Relaxed structures: amorphous SiO2/HfO2 with an oxide layer of 75% Dy and 25% Te

Each slab has the added oxide between SiO2 below and HfO2 above. Learned potentials melted, quenched and relaxed it. DFT then relaxed only its middle, for up to 12 steps.

A slab (Dy6Hf24O109Si24Te2), relaxed in r2SCAN:
165
Lattice="10.5 0 0 0 10.5 0 0 0 30" pbc="T T F"
O 1.498 8.148 5.434
O 9.318 9.075 5.535
O 4.139 8.991 5.563
O 6.758 9.815 5.803
O 3.448 6.298 5.853
Si 2.994 7.885 6.037
Si 0.307 8.926 6.225
O 0.81 10.486 6.328
Si 5.265 9.789 6.489
Si 8.231 9.89 6.462
O 5.073 0.924 6.664
O 8.931 0.849 6.853
O 4.364 3.748 6.894
O 0.397 2.699 7.106
Si 3.603 5.219 7.114
Si 0.012 1.104 7.216
Si 4.455 2.186 7.501
O 2.082 4.79 7.545
O 2.825 8.132 7.644
O 10.45 8.149 7.643
O 2.952 1.601 7.699
O 5.263 8.869 7.867
O 8.076 9.159 7.894
Si 1.056 3.74 8.214
O 4.382 6.175 8.222
O 8.307 6.559 8.314
Si 4.171 7.804 8.503
Si 9.045 8.014 8.472
O 0.596 0.721 8.714
O 5.297 2.321 8.9
Si 2.056 1.378 9.032
O 6.665 4.502 9.015
O 10.365 4.466 9.021
O 1.786 2.925 9.424
Si 7.528 5.765 9.526
Si 6.24 3.175 9.889
O 9.293 8.274 10.038
O 2.867 0.55 10.123
O 4.009 7.978 10.09
O 7.551 2.274 10.263
O 6.579 6.735 10.421
Si 10.164 4.914 10.545
O 8.613 5.286 10.64
O 1.471 8.902 10.6
O 0.595 6.214 10.849
O 5.455 3.68 11.216
O 8.836 0.045 11.308
Si 2.191 10.192 11.294
Si 1.01 7.622 11.493
Si 9.007 8.954 11.485
Si 7.74 1.265 11.557
O 0 3.809 11.675
Si 3.832 7.993 11.694
O 6.317 0.758 11.993
Si 6.681 7.124 12.003
O 7.67 8.379 12.139
O 3.49 9.563 12.131
O 1.238 0.536 12.226
O 2.466 7.19 12.192
O 2.939 3.352 12.25
O 5.177 7.579 12.428
O 10.273 8.268 12.368
Si 4.468 3.667 12.524
O 8.507 2.205 12.675
O 7.237 5.94 12.943
Si 9.748 3.155 12.973
O 4.357 5.122 13.34
Dy 4.84 0.533 13.518
Dy 2.084 4.856 13.714
O 0.422 2.423 13.827
O 5.113 2.777 13.764
O 9.317 4.468 13.838
Si 1.173 0.897 13.854
Si 8.151 5.546 14.246
O 2.707 1.06 14.33
O 6.364 9.595 14.35
O 0.306 10.258 14.55
O 1.454 6.576 14.934
O 8.744 6.808 15.02
Hf 5.102 4.575 15.232
O 7.122 4.911 15.323
Dy 10.497 8.274 15.397
O 2.994 4.197 15.569
O 4.916 0.659 15.813
Te 6.589 10.293 16.048
O 4.877 6.277 16.171
Dy 3.308 2.042 16.316
O 1.137 1.802 16.503
O 8.669 8.733 16.747
O 5.234 3.308 16.808
Dy 2.663 6.506 16.809
Dy 7.065 6.939 16.777
Te 9.953 2.432 16.91
O 5.76 8.817 16.959
O 1.42 8.361 17.093
O 8.878 1.025 17.387
O 6.676 5.323 18.415
O 0.858 5.547 18.389
O 3.328 2.605 18.555
O 3.509 5.15 18.645
O 3.623 7.806 18.583
Hf 8.872 9.507 18.561
O 0.094 2.865 18.665
Hf 5.174 3.947 18.692
O 3.547 10.345 18.684
O 6.93 10.446 18.723
O 0.239 0.006 18.774
O 7.343 7.88 18.952
Hf 1.763 9.079 18.954
Hf 5.289 9.093 19.038
Hf 1.832 3.883 19.133
O 10.139 8.073 19.261
O 5.502 2.378 19.899
Hf 0.167 6.414 20.121
Hf 3.494 1.194 20.189
Hf 6.973 6.322 20.176
Hf 3.6 6.54 20.233
Hf 7.13 1.216 20.303
Hf 10.458 1.344 20.268
O 8.695 2.356 20.289
O 1.87 7.625 20.401
O 1.752 2.406 20.537
O 5.309 7.647 20.472
O 5.274 5.084 20.633
O 8.831 5.594 20.593
O 1.857 5.099 20.736
O 8.81 10.327 20.653
O 1.905 10.382 20.705
O 5.233 10.402 20.7
O 3.552 1.046 22.344
O 7.072 1.048 22.349
O 0.067 1.053 22.349
O 0.069 6.303 22.344
O 3.568 6.299 22.347
O 7.05 6.301 22.349
O 0.062 3.78 22.547
O 3.561 3.769 22.53
O 7.057 3.775 22.536
O 0.067 9.026 22.536
O 3.565 9.022 22.538
O 7.069 9.026 22.546
Hf 1.815 4.893 22.828
Hf 5.307 4.895 22.831
Hf 8.809 4.891 22.829
Hf 1.816 10.143 22.829
Hf 5.315 10.137 22.828
Hf 8.819 10.144 22.835
Hf 0.063 2.307 23.933
Hf 3.559 2.306 23.925
Hf 7.06 2.309 23.927
Hf 0.067 7.559 23.927
Hf 3.564 7.555 23.931
Hf 7.063 7.555 23.933
O 1.811 1.015 24.305
O 5.31 1.015 24.291
O 8.817 1.016 24.306
O 1.816 6.266 24.299
O 5.309 6.263 24.309
O 8.812 6.265 24.295
O 1.816 3.457 24.356
O 5.307 3.455 24.356
O 8.805 3.456 24.355
O 1.814 8.707 24.357
O 5.314 8.705 24.358
O 8.819 8.705 24.358

A slab (Dy6Hf24O109Si24Te2), relaxed in r2SCAN:
165
Lattice="10.5 0 0 0 10.5 0 0 0 30" pbc="T T F"
O 9.98 6.447 5.434
O 8.835 9.25 5.455
O 1.002 4.284 5.78
O 8.344 1.584 5.861
Si 9.176 7.733 6.072
O 4.013 0.08 6.236
O 3.7 4.014 6.198
O 8.813 4.104 6.176
O 5.351 8.254 6.228
O 2.123 1.965 6.301
Si 10.143 5.045 6.274
O 7.734 7.048 6.265
Si 8.335 0.041 6.384
O 6.27 3.27 6.446
Si 2.203 3.553 6.606
Si 7.845 2.907 6.697
O 1.362 9.98 6.66
O 6.756 10.362 6.723
O 5.545 5.747 6.816
Si 2.582 0.539 6.888
Si 6.294 7.138 6.946
Si 5.262 9.753 6.852
Si 5.084 4.227 7.014
O 10.095 8.07 7.369
O 9.394 0.018 7.639
Si 0.196 9.522 7.725
O 10.331 5.324 7.877
O 1.98 3.914 8.194
O 7.871 2.614 8.312
O 4.989 9.603 8.439
O 2.798 0.661 8.487
O 6.611 7.559 8.493
O 4.756 4.007 8.583
Si 0.583 4.335 8.923
O 10.26 2.956 9.096
O 0.914 9.46 9.173
Si 6.14 8.835 9.376
Si 8.774 2.702 9.638
O 7.531 9.668 9.637
Si 2.2 10.274 9.757
Si 5.163 4.273 10.081
O 6.381 5.353 10.116
O 0.711 5.106 10.319
O 8.729 1.352 10.476
O 3.068 9.194 10.528
O 8.359 3.833 10.738
O 1.652 0.881 10.813
Si 7.953 0.051 10.928
O 5.477 2.892 10.936
O 5.686 8.425 10.911
O 8.901 6.319 11.023
O 3.877 4.618 11.073
Si 7.667 5.266 11.111
Si 10.479 6.015 11.461
O 6.515 0.285 11.689
O 0.896 7.226 11.878
Si 4.293 3.293 12.026
O 8.912 9.905 12.102
Si 5.834 9.403 12.235
Si 1.856 1.297 12.344
Dy 2.875 7.962 12.254
O 3.219 2.201 12.42
O 0.606 2.331 12.604
O 7.02 5.329 12.605
O 10.357 5.048 12.809
O 4.409 9.559 12.911
O 4.539 6.511 13.324
O 1.916 0.101 13.418
O 4.939 3.86 13.385
O 6.901 8.893 13.386
Te 9.804 3.368 13.454
Si 5.651 5.327 13.514
Si 8.289 9.765 13.598
O 7.944 0.761 14.218
O 2.76 8.392 14.562
O 9.068 9.061 14.803
Te 3.601 10.104 14.812
O 0.228 3.608 15.003
O 6.054 5.466 15.068
O 7.865 3.018 15.617
Dy 4.316 6.971 15.579
Si 7.856 1.433 15.717
O 5.039 9.01 15.682
Dy 0.159 9.508 16.332
O 2.33 10.232 16.42
O 6.538 0.833 16.485
Dy 7.216 8.943 16.52
O 9.174 0.831 16.567
Dy 7.385 4.8 16.689
Dy 1.024 4.28 16.86
O 2.635 6.094 16.862
O 2.29 2.608 17.031
O 6.176 6.967 17.056
O 9.376 5.436 17.224
O 9.206 8.232 17.258
Hf 2.597 0.994 18.007
O 0.614 0.182 18.318
O 4.375 10.426 18.255
O 7.612 10.17 18.434
Hf 5.977 1.089 18.529
O 0.052 2.912 18.466
O 0.896 8.051 18.509
O 4.376 2.402 18.608
O 7.649 2.438 18.599
O 4.175 7.958 18.603
Hf 9.373 1.255 18.66
Hf 2.52 6.797 18.726
Hf 9.612 6.819 18.662
O 6.563 4.848 18.851
O 1.054 5.42 19.032
Hf 5.778 6.708 18.986
O 7.673 7.437 19.128
O 4.014 5.516 19.521
O 2.48 0.042 20.05
Hf 4.131 3.641 20.103
O 9.193 5.139 20.062
Hf 0.744 9.383 20.115
Hf 4.18 9.393 20.111
Hf 7.696 3.78 20.157
Hf 0.395 3.905 20.159
Hf 7.738 9.171 20.198
O 9.426 10.456 20.238
O 5.954 10.488 20.291
O 2.292 3.011 20.556
O 2.415 7.984 20.627
O 9.605 7.981 20.595
O 9.34 2.583 20.656
O 5.912 2.854 20.704
O 5.808 7.94 20.669
O 0.639 3.914 22.288
O 4.137 3.912 22.291
O 7.642 3.917 22.294
O 0.643 9.163 22.301
O 4.152 9.166 22.299
O 7.648 9.168 22.304
O 0.644 1.389 22.483
O 4.144 1.39 22.489
O 7.644 1.393 22.495
O 0.644 6.642 22.487
O 4.144 6.643 22.486
O 7.643 6.644 22.494
Hf 2.393 2.508 22.773
Hf 5.893 2.508 22.78
Hf 9.395 2.508 22.776
Hf 2.394 7.759 22.781
Hf 5.895 7.76 22.785
Hf 9.395 7.762 22.786
Hf 0.641 5.172 23.871
Hf 4.14 5.173 23.873
Hf 7.642 5.173 23.878
Hf 0.646 10.426 23.878
Hf 4.145 10.424 23.88
Hf 7.645 10.426 23.885
O 2.39 3.883 24.241
O 5.891 3.883 24.247
O 9.393 3.884 24.245
O 2.392 1.076 24.304
O 5.892 1.076 24.309
O 9.399 1.077 24.306
O 2.392 6.322 24.302
O 5.889 6.322 24.309
O 9.394 6.323 24.306
O 2.397 9.134 24.25
O 5.896 9.136 24.255
O 9.396 9.135 24.258

A slab (Dy6Hf24O109Si24Te2), relaxed in r2SCAN:
165
Lattice="10.5 0 0 0 10.5 0 0 0 29" pbc="T T F"
O 6.786 10.088 5.054
O 4.285 0.281 5.247
O 1.712 0.873 5.183
O 9.535 0.22 5.259
O 4.627 8.132 5.314
O 7.779 2.079 5.614
O 3.583 2.873 5.606
O 4.343 5.45 5.561
O 2.183 6.984 5.629
Si 5.308 9.598 5.665
Si 8.001 0.454 5.792
Si 3.167 1.306 5.815
O 9.868 6.897 5.938
Si 0.483 0.132 5.994
Si 3.774 6.914 6.025
O 8.024 4.979 6.205
O 0.832 9.074 6.268
Si 4.42 4.039 6.389
Si 0.841 7.464 6.417
Si 7.532 3.424 6.537
O 5.934 3.531 6.596
Si 8.569 6.41 6.828
O 7.524 7.674 7.07
O 5.565 9.463 7.262
O 7.997 10.326 7.321
O 0.487 0.898 7.441
O 3.092 1.121 7.42
O 3.866 6.94 7.67
Si 7.041 9.083 7.823
O 8.294 2.97 7.889
O 3.903 4.361 7.903
O 1.005 6.893 7.941
O 9.058 6.115 8.338
Si 1.804 0.98 8.386
O 0.693 4.443 8.707
Si 3.947 5.738 8.776
Si 0.1 5.935 8.857
O 2.03 10.088 9.217
O 6.995 9.03 9.403
O 1.566 2.144 9.461
Si 8.153 3.082 9.52
O 2.571 5.772 9.654
Si 0.682 3.399 9.948
O 7.184 4.257 10.023
O 7.872 1.57 10.066
O 9.614 3.315 10.217
O 4.777 6.121 10.206
O 0.066 6.314 10.43
Si 1.941 9.423 10.703
Si 3.22 6.532 10.934
O 2.91 8.091 10.888
O 0.394 8.874 10.866
O 8.44 7.68 11.006
Si 7.295 8.862 10.965
Si 10.054 7.582 11.292
O 1.354 3.639 11.436
Si 8.456 1.155 11.546
Dy 6.751 5.69 11.536
O 5.99 8.117 11.6
O 10.02 1.06 11.828
O 7.732 10.177 11.754
O 2.367 10.471 11.811
O 2.805 5.722 12.248
O 7.829 2.268 12.539
Dy 1.361 1.468 12.803
Si 1.917 4.464 12.764
O 8.701 5.003 12.785
O 10.194 7.239 12.85
O 6.334 4.3 13.071
Si 5.682 8.162 13.266
Si 7.78 3.668 13.355
O 2.679 3.329 13.605
O 0.657 4.957 13.625
O 4.656 7.003 13.624
O 4.976 9.571 13.637
Si 9.82 5.868 13.7
O 7.186 7.878 13.777
Te 6.009 0.42 14.723
O 1.629 0.701 14.817
O 8.434 3.331 14.772
O 8.827 0.117 14.979
O 9.361 6.376 15.119
O 4.272 1.12 15.257
Dy 8.525 8.432 15.333
Dy 3.78 3.453 15.71
Dy 3.972 6.803 15.711
Te 2.737 10.058 15.705
O 5.176 5.091 15.809
O 6.367 9.383 15.897
Hf 8.748 1.772 15.962
O 2.445 5.279 15.977
O 6.63 1.717 16.116
O 1.3 8.831 16.185
O 0.067 2.271 16.508
O 2.645 0.336 17.527
Dy 6.434 5.167 17.543
O 7.998 7.625 17.482
O 5.323 7.246 17.571
O 5.167 3.325 17.712
O 7.906 3.282 17.702
O 2.598 3.373 17.708
O 7.917 0.209 17.823
Hf 1.559 5.334 17.79
O 2.712 7.178 17.816
O 5.242 0.133 17.9
Hf 6.407 8.964 18.003
Hf 1.067 1.899 18.128
O 0.211 10.482 18.063
Hf 6.408 1.773 18.199
O 0.129 6.797 18.177
Hf 1.125 8.645 18.229
O 0.186 4.052 18.514
Hf 8.922 7.22 19.249
Hf 3.888 3.531 19.339
O 5.064 5.296 19.349
Hf 4.034 7.042 19.334
Hf 3.835 0.121 19.367
Hf 9.169 0.062 19.389
Hf 8.998 3.505 19.362
O 10.178 1.835 19.613
O 8.027 5.376 19.614
O 4.979 8.829 19.566
O 4.98 1.828 19.739
O 2.506 5.312 19.672
O 10.158 8.753 19.689
O 2.455 1.794 19.798
O 7.632 8.843 19.756
O 2.435 8.963 19.755
O 7.679 1.838 19.854
O 3.6 0.091 21.459
O 8.849 0.089 21.457
O 3.6 3.595 21.459
O 8.851 3.591 21.456
O 3.601 7.093 21.458
O 8.85 7.089 21.456
O 1.072 0.092 21.654
O 6.321 0.09 21.652
O 1.072 3.591 21.655
O 6.323 3.59 21.653
O 1.072 7.092 21.653
O 6.321 7.09 21.652
Hf 2.184 1.842 21.942
Hf 7.434 1.84 21.938
Hf 2.185 5.343 21.942
Hf 7.436 5.34 21.939
Hf 2.186 8.842 21.941
Hf 7.434 8.841 21.939
Hf 4.849 0.089 23.043
Hf 10.099 0.089 23.043
Hf 4.849 3.59 23.044
Hf 10.098 3.59 23.042
Hf 4.848 7.089 23.042
Hf 10.097 7.089 23.042
O 3.551 1.843 23.417
O 8.8 1.843 23.414
O 3.551 5.347 23.418
O 8.801 5.342 23.415
O 3.552 8.843 23.417
O 8.801 8.841 23.414
O 0.743 1.84 23.466
O 5.993 1.84 23.465
O 0.742 5.34 23.464
O 5.993 5.339 23.464
O 0.743 8.841 23.466
O 5.994 8.839 23.462

A slab (Dy6Hf24O109Si24Te2), relaxed in r2SCAN:
165
Lattice="10.5 0 0 0 10.5 0 0 0 29" pbc="T T F"
O 10.209 9.089 5.103
O 7.659 10.104 5.094
O 9.969 1.146 5.191
O 5.818 1.536 5.208
O 5.078 9.391 5.168
O 4.571 6.675 5.284
O 2.568 8.235 5.304
O 1.618 2.688 5.454
Si 9.177 10.267 5.624
Si 6.171 0 5.669
O 4.926 4.071 5.655
O 2.42 5.132 5.695
O 7.561 3.459 5.843
Si 4.148 8.184 5.758
Si 1.2 8.951 5.818
O 1.77 10.483 5.829
Si 0.911 1.338 5.96
Si 6.017 2.934 6.048
Si 4.015 5.354 6.072
Si 1.333 4.062 6.288
O 10.188 4.301 6.295
Si 8.727 3.839 6.932
O 0.701 8.116 7.122
O 6.209 0.022 7.299
O 9.097 10.41 7.264
O 4.386 8.223 7.38
O 0.667 1.459 7.559
O 5.759 2.565 7.618
O 4.184 5.686 7.681
O 1.819 3.884 7.81
O 8.077 5.046 7.793
O 8.884 2.545 7.905
Si 9.695 1.157 8.15
Si 5.887 1.155 8.409
Si 4.749 7.035 8.441
O 1.728 6.349 8.614
O 6.361 6.863 8.651
Si 0.97 7.788 8.656
O 4.406 0.899 9.047
Si 7.28 5.625 9.079
Si 1.973 4.834 9.156
O 2.036 8.879 9.298
O 10.241 7.83 9.625
O 9.578 0.721 9.719
O 4.057 7.269 9.826
O 6.567 1.024 9.905
O 3.337 4.282 9.876
O 8.389 6.236 10.036
O 6.391 4.742 10.106
O 0.907 4.862 10.419
Si 3.19 8.507 10.374
Si 4.999 0.742 10.637
Si 9.068 7.509 10.665
O 8.299 8.949 10.716
O 4.257 9.692 10.785
Si 9.18 10.285 10.998
O 4.053 2.001 11.273
Si 3.707 3.587 11.298
O 0.127 9.768 11.612
Te 1.583 0.604 11.672
Si 6.141 5.28 11.673
O 2.719 7.988 11.795
O 5.795 6.813 11.947
O 4.893 4.318 12.107
Si 1.041 4.819 12.064
O 5.733 0.373 12.21
O 2.317 3.747 12.19
O 9.408 6.979 12.154
O 8.429 0.515 12.26
O 10.028 4.359 12.522
O 7.509 4.941 12.492
O 0.518 1.707 12.686
Dy 4.881 8.527 12.802
Si 8.952 5.549 12.892
O 2.512 10.313 13.05
Si 7.047 0.191 13.125
O 1.327 5.982 13.131
Dy 1.559 8.174 13.655
O 6.851 9.203 13.751
Dy 9.721 1.23 14.434
O 7.398 0.961 14.504
Te 2.484 2.641 14.497
O 9.002 5.91 14.451
O 3.615 8.088 14.546
O 0.28 9.847 14.635
O 2.753 4.377 15.171
O 0.736 2.707 15.27
O 3.901 2.128 15.689
O 6.212 4.937 15.742
Dy 0.7 5.261 15.749
O 0.903 7.421 15.743
Hf 7.144 9.624 15.912
Hf 7.67 6.169 16.013
O 6.184 7.71 15.978
O 8.639 8.144 16.169
O 5.138 10.049 16.238
O 9.054 0.247 16.383
Hf 4.228 8.073 16.432
Hf 10.396 9.006 16.383
O 9.206 4.67 16.578
Dy 4.505 4.253 16.666
O 3.433 6.306 17.048
Hf 3.92 0.829 17.302
O 2.755 9.426 17.262
O 2.194 1.774 17.75
O 1.181 5.024 17.967
O 7.173 9.876 17.961
O 4.935 2.403 18.111
O 7.653 2.643 18.062
O 7.629 5.941 18.077
O 0.208 9.682 18.343
Hf 8.828 4.18 18.397
Dy 8.918 0.688 18.485
O 5.112 7.788 18.668
O 4.689 5.031 18.917
Hf 2.693 5.889 18.922
O 10.045 2.647 18.988
O 4.256 10.394 19.147
Hf 2.062 9.581 19.168
Hf 1.471 2.626 19.366
Hf 6.251 2.608 19.53
Hf 6.226 6.242 19.475
Hf 6.011 9.433 19.509
O 2.29 7.708 19.83
O 7.158 0.86 20.021
O 7.311 4.322 20.005
O 1.931 0.84 20.121
O 2.427 4.221 20.069
O 7.244 7.892 20.108
O 0.836 2.571 21.676
O 6.087 2.574 21.68
O 0.842 6.074 21.679
O 6.09 6.072 21.68
O 0.839 9.576 21.679
O 6.09 9.575 21.681
O 3.365 2.573 21.878
O 8.616 2.572 21.876
O 3.369 6.071 21.877
O 8.618 6.073 21.874
O 3.368 9.573 21.877
O 8.617 9.573 21.883
Hf 2.254 0.822 22.162
Hf 7.504 0.822 22.166
Hf 2.255 4.323 22.163
Hf 7.504 4.322 22.163
Hf 2.256 7.822 22.163
Hf 7.505 7.822 22.165
Hf 4.84 2.572 23.267
Hf 10.091 2.571 23.264
Hf 4.842 6.071 23.266
Hf 10.091 6.071 23.264
Hf 4.842 9.573 23.266
Hf 10.094 9.571 23.267
O 0.889 0.823 23.636
O 6.138 0.824 23.638
O 0.887 4.322 23.634
O 6.137 4.321 23.637
O 0.889 7.824 23.635
O 6.138 7.821 23.637
O 3.696 0.823 23.689
O 8.948 0.824 23.691
O 3.695 4.323 23.692
O 8.946 4.322 23.687
O 3.698 7.823 23.688
O 8.947 7.82 23.691

A slab (Dy6Hf24O109Si24Te2), relaxed in r2SCAN:
165
Lattice="10.5 0 0 0 10.5 0 0 0 30" pbc="T T F"
O 7.376 3.233 5.231
O 6.539 0.26 5.64
Si 7.037 1.801 6.017
O 9.09 5.178 6.132
O 6.461 5.6 6.186
Si 7.638 4.477 6.272
O 8.537 1.467 6.545
O 4.227 7.091 6.645
O 10.352 9.984 6.601
O 6.605 8.215 6.704
O 0.634 2.072 6.825
O 5.668 2.308 6.756
O 10.481 7.232 6.86
Si 6.073 9.755 6.856
Si 5.798 6.813 7.015
O 4.453 9.65 6.993
Si 9.944 0.983 7.131
O 2.06 8.692 7.127
O 3.15 3.108 7.222
O 0.946 4.693 7.233
Si 10.15 5.696 7.257
Si 0.469 8.68 7.377
Si 3.575 8.362 7.463
Si 1.544 3.213 7.563
O 7.687 3.846 7.771
Si 4.573 2.698 7.882
O 6.627 10.364 8.272
O 5.784 6.479 8.622
O 9.738 0.863 8.732
O 4.537 1.378 8.838
O 5.279 3.87 8.797
O 9.519 5.755 8.75
O 0.088 8.867 8.959
O 3.736 7.984 9.052
O 1.504 2.949 9.15
Si 6.876 3.673 9.155
Si 5.978 0.838 9.404
O 6.956 2.125 9.7
Si 4.747 6.94 9.757
Si 10.401 10.298 9.761
O 1.306 0.511 10.233
O 7.423 4.77 10.179
Si 8.93 5.485 10.248
Si 1.78 2.047 10.485
O 3.899 5.768 10.5
O 5.752 10.482 10.73
O 5.65 7.649 10.879
O 3.33 2.075 11.041
O 9.436 10.122 11.023
O 9.769 4.455 11.097
O 8.709 6.876 11.089
O 1.012 2.675 11.796
Si 3.893 5.273 12.044
O 4.808 3.922 12.211
Si 5.907 10.47 12.332
Si 4.158 2.434 12.405
O 2.39 4.869 12.528
Si 5.561 7.647 12.48
Si 9.043 10.098 12.6
Si 8.573 7.124 12.703
O 7.449 10.418 12.736
O 5.242 1.351 12.858
O 4.467 6.519 12.932
O 5.132 9.157 12.923
Si 1.764 3.44 13.03
Dy 9.276 3.789 13.07
O 6.989 7.3 13.11
O 9.288 8.551 13.086
O 9.798 0.772 13.395
O 3.02 2.557 13.575
O 9.091 5.862 13.552
O 0.682 3.538 14.207
O 8.592 3.005 15.021
Hf 9.904 1.404 15.352
Te 0.679 6.578 15.475
O 1.335 1.015 15.806
Te 5.114 7.855 16.005
O 5.414 9.688 15.991
O 4.379 3.619 16.139
O 1.971 5.38 16.051
O 8.934 10.436 16.053
Dy 2.116 3.178 16.388
O 9.852 5.896 16.637
O 0.793 8.129 16.556
Dy 8.602 4.129 16.89
O 10.227 2.675 17.099
O 6.634 7.568 17.093
O 3.559 7.959 17.079
Dy 2.17 9.925 17.061
O 6.446 1.917 17.229
Si 4.946 2.585 17.188
Dy 7.301 10.045 17.232
O 3.601 1.584 17.367
O 4.988 3.248 18.773
O 1.697 3.256 18.8
Dy 10.317 7.309 18.808
O 8.334 8.658 18.751
O 1.521 0.715 18.919
O 8.44 0.764 18.945
O 8.464 3.287 18.946
O 8.367 5.918 18.891
O 1.762 8.686 18.866
O 5.049 6.035 19.022
O 1.709 6.068 19.002
O 5.123 8.563 19.053
Hf 10.317 2.111 19.155
O 5.092 0.791 19.313
Hf 6.777 7.303 19.29
Hf 3.356 7.355 19.283
Hf 3.265 1.981 19.449
Hf 6.794 2.039 19.443
Hf 1.571 4.735 20.468
Hf 5.023 4.715 20.535
Hf 8.567 4.731 20.526
Hf 8.584 9.873 20.516
O 10.352 3.52 20.563
O 10.282 8.76 20.555
Hf 5.088 9.807 20.636
Hf 1.5 9.855 20.552
O 3.333 3.53 20.753
O 6.723 3.547 20.753
O 3.296 8.732 20.82
O 6.877 8.726 20.829
O 10.292 0.811 20.9
O 10.271 5.989 20.904
O 3.175 0.757 21.028
O 6.906 0.781 21.044
O 6.805 6.049 20.989
O 3.335 6.055 20.992
O 1.554 4.888 22.667
O 5.048 4.889 22.666
O 8.55 4.893 22.661
O 1.548 10.139 22.664
O 5.056 10.141 22.662
O 8.547 10.142 22.664
O 8.551 2.169 22.849
O 1.55 2.164 22.864
O 5.053 2.164 22.858
O 1.553 7.414 22.86
O 5.051 7.416 22.856
O 8.55 7.417 22.857
Hf 6.803 1.049 23.147
Hf 3.3 1.052 23.147
Hf 10.298 1.052 23.148
Hf 6.8 6.301 23.147
Hf 10.3 6.303 23.147
Hf 3.301 6.299 23.152
Hf 5.052 3.634 24.249
Hf 8.55 3.636 24.243
Hf 1.551 8.886 24.247
Hf 5.052 8.886 24.247
Hf 8.55 8.886 24.248
Hf 1.55 3.637 24.252
O 3.3 4.927 24.626
O 6.799 4.926 24.617
O 10.299 4.929 24.619
O 3.301 10.179 24.616
O 6.8 10.178 24.623
O 10.295 10.179 24.62
O 3.302 2.486 24.675
O 6.805 2.485 24.672
O 10.296 2.488 24.674
O 3.302 7.738 24.675
O 6.799 7.735 24.674
O 10.3 7.737 24.673
